Relaxed surfaces of TlRh6Sb4 (P-6m2)

Miller indices refer to the conventional cell with roughly a = 7.7 Å, c = 4.0 Å. A slab's termination, or an adsorbate's site, needn't be the most stable one. Unless it was free, the lattice is the bulk crystal's, which may come from another functional.

A (10-10) slab (12 Rh, 8 Sb and 2 Tl atoms), relaxed in RPBE with the first 11 atoms held:
22
Lattice="3.9518 0 0 0 7.8337 0 0 0 27.4994" pbc="T T F"
Rh 0 1.552 10.827
Rh 0 6.281 10.827
Rh 1.976 3.917 11.262
Sb 1.976 1.675 12.69
Sb 1.976 6.159 12.69
Rh 0 0 13.515
Tl 0 3.917 13.984
Rh 1.976 1.56 15.345
Rh 1.976 6.274 15.345
Sb 0 0 16.246
Sb 1.976 3.917 16.573
Tl 0 1.896 6.692
Rh 1.976 2.352 8.667
Rh 1.976 5.434 8.767
Sb 0 3.924 9.435
Sb 1.976 7.828 9.705
Rh 0 2.358 17.566
Rh 0 5.475 17.57
Rh 1.976 7.833 18.032
Sb 1.976 2.154 19.517
Sb 1.976 5.679 19.519
Rh 0 3.915 19.939

A (10-10) slab with N added as an adsorbate (1 N, 24 Rh, 16 Sb and 4 Tl atoms), relaxed in RPBE with the first 34 atoms held:
45
Lattice="-7.9035 0 0 -3.9518 -7.8337 0 0 0 27.4994" pbc="T T F"
Rh -7.904 -3.918 6.311
Rh -3.952 -3.918 6.311
Sb -9.879 -5.68 6.733
Sb -5.928 -5.68 6.733
Sb -5.928 -2.155 6.73
Sb -1.976 -2.155 6.73
Rh -5.928 -0.001 8.217
Rh -1.976 -0.001 8.217
Rh -7.904 -5.475 8.683
Rh -3.952 -5.475 8.683
Rh -7.904 -2.359 8.68
Rh -3.952 -2.359 8.68
Sb -5.928 -3.917 9.676
Sb -1.976 -3.917 9.676
Sb -3.952 0 10.004
Sb 0 0 10.004
Rh -9.879 -6.274 10.904
Rh -5.928 -6.274 10.904
Rh -5.928 -1.56 10.904
Rh -1.976 -1.56 10.904
Tl -7.904 -3.917 12.265
Tl -3.952 -3.917 12.265
Rh -3.952 0 12.734
Rh 0 0 12.734
Sb -9.879 -6.159 13.56
Sb -5.928 -6.159 13.56
Sb -5.928 -1.675 13.56
Sb -1.976 -1.675 13.56
Rh -5.928 -3.917 14.987
Rh -1.976 -3.917 14.987
Rh -7.904 -6.281 15.423
Rh -3.952 -6.281 15.423
Rh -7.904 -1.552 15.423
Rh -3.952 -1.552 15.423
Sb -9.858 -7.814 16.591
Sb -5.95 -7.814 16.591
Sb -3.952 -4.012 16.615
Sb -7.904 -3.71 16.928
Rh -9.814 -5.372 17.576
Rh -5.993 -5.372 17.576
Rh -5.4 -2.272 17.93
Rh -2.504 -2.272 17.93
N -3.952 -2.079 19.031
Tl -7.904 -6.184 19.575
Tl -3.952 -5.521 19.582

A (10-10) slab with O added as an adsorbate (1 O, 24 Rh, 16 Sb and 4 Tl atoms), relaxed in RPBE with the first 34 atoms held:
45
Lattice="-7.9035 0 0 -3.9518 -7.8337 0 0 0 27.4994" pbc="T T F"
Rh -7.904 -3.918 6.311
Rh -3.952 -3.918 6.311
Sb -9.879 -5.68 6.733
Sb -5.928 -5.68 6.733
Sb -5.928 -2.155 6.73
Sb -1.976 -2.155 6.73
Rh -5.928 -0.001 8.217
Rh -1.976 -0.001 8.217
Rh -7.904 -5.475 8.683
Rh -3.952 -5.475 8.683
Rh -7.904 -2.359 8.68
Rh -3.952 -2.359 8.68
Sb -5.928 -3.917 9.676
Sb -1.976 -3.917 9.676
Sb -3.952 0 10.004
Sb 0 0 10.004
Rh -9.879 -6.274 10.904
Rh -5.928 -6.274 10.904
Rh -5.928 -1.56 10.904
Rh -1.976 -1.56 10.904
Tl -7.904 -3.917 12.265
Tl -3.952 -3.917 12.265
Rh -3.952 0 12.734
Rh 0 0 12.734
Sb -9.879 -6.159 13.56
Sb -5.928 -6.159 13.56
Sb -5.928 -1.675 13.56
Sb -1.976 -1.675 13.56
Rh -5.928 -3.917 14.987
Rh -1.976 -3.917 14.987
Rh -7.904 -6.281 15.423
Rh -3.952 -6.281 15.423
Rh -7.904 -1.552 15.423
Rh -3.952 -1.552 15.423
Sb -5.933 0 16.461
Sb -1.98 0 16.538
Sb -7.927 -3.938 16.82
Sb -3.921 -3.94 16.87
Rh -5.937 -5.45 17.504
Rh -5.938 -2.361 17.51
Rh -1.963 -2.379 17.479
Rh -9.86 -5.543 17.692
O -9.583 -6.227 19.592
Tl -6.073 -0.686 19.769
Tl -7.324 -5.736 19.902

A (10-10) slab with O added as an adsorbate (1 O, 24 Rh, 16 Sb and 4 Tl atoms), relaxed in RPBE with the first 34 atoms held:
45
Lattice="-7.9035 0 0 -3.9518 -7.8337 0 0 0 27.4994" pbc="T T F"
Rh -7.904 -3.918 6.311
Rh -3.952 -3.918 6.311
Sb -9.879 -5.68 6.733
Sb -5.928 -5.68 6.733
Sb -5.928 -2.155 6.73
Sb -1.976 -2.155 6.73
Rh -5.928 -0.001 8.217
Rh -1.976 -0.001 8.217
Rh -7.904 -5.475 8.683
Rh -3.952 -5.475 8.683
Rh -7.904 -2.359 8.68
Rh -3.952 -2.359 8.68
Sb -5.928 -3.917 9.676
Sb -1.976 -3.917 9.676
Sb -3.952 0 10.004
Sb 0 0 10.004
Rh -9.879 -6.274 10.904
Rh -5.928 -6.274 10.904
Rh -5.928 -1.56 10.904
Rh -1.976 -1.56 10.904
Tl -7.904 -3.917 12.265
Tl -3.952 -3.917 12.265
Rh -3.952 0 12.734
Rh 0 0 12.734
Sb -9.879 -6.159 13.56
Sb -5.928 -6.159 13.56
Sb -5.928 -1.675 13.56
Sb -1.976 -1.675 13.56
Rh -5.928 -3.917 14.987
Rh -1.976 -3.917 14.987
Rh -7.904 -6.281 15.423
Rh -3.952 -6.281 15.423
Rh -7.904 -1.552 15.423
Rh -3.952 -1.552 15.423
Sb -9.877 -7.816 16.509
Sb -5.93 -7.816 16.509
Sb -7.904 -4.036 16.707
Sb -3.952 -3.687 16.974
Rh -9.991 -5.447 17.56
Rh -5.816 -5.447 17.56
Rh -6.253 -2.281 17.667
Rh -1.651 -2.281 17.667
O -7.904 -1.904 18.894
Tl -3.952 -7.276 19.37
Tl -7.904 -5.606 19.554

A (10-10) slab with O added as an adsorbate (1 O, 24 Rh, 16 Sb and 4 Tl atoms), relaxed in RPBE with the first 34 atoms held:
45
Lattice="-7.9035 0 0 -3.9518 -7.8337 0 0 0 27.4994" pbc="T T F"
Rh -7.904 -3.918 6.311
Rh -3.952 -3.918 6.311
Sb -9.879 -5.68 6.733
Sb -5.928 -5.68 6.733
Sb -5.928 -2.155 6.73
Sb -1.976 -2.155 6.73
Rh -5.928 -0.001 8.217
Rh -1.976 -0.001 8.217
Rh -7.904 -5.475 8.683
Rh -3.952 -5.475 8.683
Rh -7.904 -2.359 8.68
Rh -3.952 -2.359 8.68
Sb -5.928 -3.917 9.676
Sb -1.976 -3.917 9.676
Sb -3.952 0 10.004
Sb 0 0 10.004
Rh -9.879 -6.274 10.904
Rh -5.928 -6.274 10.904
Rh -5.928 -1.56 10.904
Rh -1.976 -1.56 10.904
Tl -7.904 -3.917 12.265
Tl -3.952 -3.917 12.265
Rh -3.952 0 12.734
Rh 0 0 12.734
Sb -9.879 -6.159 13.56
Sb -5.928 -6.159 13.56
Sb -5.928 -1.675 13.56
Sb -1.976 -1.675 13.56
Rh -5.928 -3.917 14.987
Rh -1.976 -3.917 14.987
Rh -7.904 -6.281 15.423
Rh -3.952 -6.281 15.423
Rh -7.904 -1.552 15.423
Rh -3.952 -1.552 15.423
Sb -5.928 -7.833 16.513
Sb -5.928 -0.008 16.535
Sb -7.925 -3.9 16.827
Sb -3.93 -3.9 16.827
Rh -5.928 -5.424 17.465
Rh -5.928 -2.397 17.474
Rh -9.879 -5.499 17.571
Rh -1.976 -2.422 17.652
O -1.976 -0.555 18.534
Tl -7.79 -6.405 19.444
Tl -4.065 -6.405 19.444

A (10-10) slab (24 Rh, 16 Sb and 4 Tl atoms), relaxed in RPBE with the first 34 atoms held:
44
Lattice="-7.9035 0 0 -3.9518 -7.8337 0 0 0 27.4994" pbc="T T F"
Rh -7.904 -3.918 6.311
Rh -3.952 -3.918 6.311
Sb -9.879 -5.68 6.733
Sb -5.928 -5.68 6.733
Sb -5.928 -2.155 6.73
Sb -1.976 -2.155 6.73
Rh -5.928 -0.001 8.217
Rh -1.976 -0.001 8.217
Rh -7.904 -5.475 8.683
Rh -3.952 -5.475 8.683
Rh -7.904 -2.359 8.68
Rh -3.952 -2.359 8.68
Sb -5.928 -3.917 9.676
Sb -1.976 -3.917 9.676
Sb -3.952 0 10.004
Sb 0 0 10.004
Rh -9.879 -6.274 10.904
Rh -5.928 -6.274 10.904
Rh -5.928 -1.56 10.904
Rh -1.976 -1.56 10.904
Tl -7.904 -3.917 12.265
Tl -3.952 -3.917 12.265
Rh -3.952 0 12.734
Rh 0 0 12.734
Sb -9.879 -6.159 13.56
Sb -5.928 -6.159 13.56
Sb -5.928 -1.675 13.56
Sb -1.976 -1.675 13.56
Rh -5.928 -3.917 14.987
Rh -1.976 -3.917 14.987
Rh -7.904 -6.281 15.423
Rh -3.952 -6.281 15.423
Rh -7.904 -1.552 15.423
Rh -3.952 -1.552 15.423
Sb -5.925 -0.007 16.548
Sb -1.979 -0.007 16.548
Sb -7.904 -3.902 16.812
Sb -3.952 -3.917 16.815
Rh -5.923 -2.401 17.483
Rh -1.981 -2.401 17.483
Rh -9.87 -5.483 17.585
Rh -5.937 -5.483 17.585
Tl -3.952 -5.958 19.547
Tl -7.904 -5.898 19.589
